Relaxed structures from a DFT study of perovskite CaTiO3; (001) film clamped to the lattice of LaNiO3

They can include metastable forms, forms that only their symmetry keeps from distorting, and reference structures, such as a clean host or a free molecule. Many lattices were held, and may come from another functional. Learned potentials proposed many of the starting structures, and made any amorphous part.

A crystal, started in the perovskite structure (CaTiO3), loosely relaxed in PBEsol while clamped as a (001) film:
{"group": "Pnma", "cell": {"a": 5.368, "b": 7.607, "c": 5.368}, "sites": [["Ca", "4c", 0.0401, 0.75, 0.0075], ["O", "4c", 0.0188, 0.25, 0.4215], ["O", "8d", 0.2088, 0.0411, 0.7911], ["Ti", "4b", 0, 0, 0.5]]}

A crystal, started in the perovskite structure (CaTiO3), relaxed in PBEsol while clamped as a (001) film:
{"group": "P2_1/m", "cell": {"a": 5.329, "b": 7.591, "c": 5.431, "beta": 90.26}, "sites": [["Ca", "2e", 0.0099, 0.25, 0.5443], ["Ca", "2e", 0.4909, 0.25, 0.0444], ["O", "2e", 0.0792, 0.75, 0.021], ["O", "2e", 0.4206, 0.75, 0.5192], ["O", "4f", 0.2082, 0.0422, 0.2911], ["O", "4f", 0.2918, 0.0412, 0.7911], ["Ti", "2a", 0, 0, 0], ["Ti", "2d", 0.5, 0, 0.5]]}

A crystal, started in the perovskite structure (CaTiO3), relaxed in r2SCAN+rVV10 while clamped as a (001) film:
{"group": "P2_1/m", "cell": {"a": 5.343, "b": 7.611, "c": 5.432, "beta": 90.12}, "sites": [["Ca", "2e", 0.0088, 0.25, 0.5421], ["Ca", "2e", 0.4915, 0.25, 0.0421], ["O", "2e", 0.0771, 0.75, 0.0193], ["O", "2e", 0.4228, 0.75, 0.5185], ["O", "4f", 0.2085, 0.0407, 0.2908], ["O", "4f", 0.2915, 0.0402, 0.7908], ["Ti", "2a", 0, 0, 0], ["Ti", "2d", 0.5, 0, 0.5]]}

A crystal, started in the perovskite structure (CaTiO3), relaxed in LDA while clamped as a (001) film:
{"group": "P2_1/m", "cell": {"a": 5.271, "b": 7.517, "c": 5.385, "beta": 90.27}, "sites": [["Ca", "2e", 0.0107, 0.25, 0.547], ["Ca", "2e", 0.4901, 0.25, 0.0471], ["O", "2e", 0.0816, 0.75, 0.0221], ["O", "2e", 0.4183, 0.75, 0.5201], ["O", "4f", 0.2068, 0.0436, 0.2923], ["O", "4f", 0.2932, 0.0424, 0.7924], ["Ti", "2a", 0, 0, 0], ["Ti", "2d", 0.5, 0, 0.5]]}
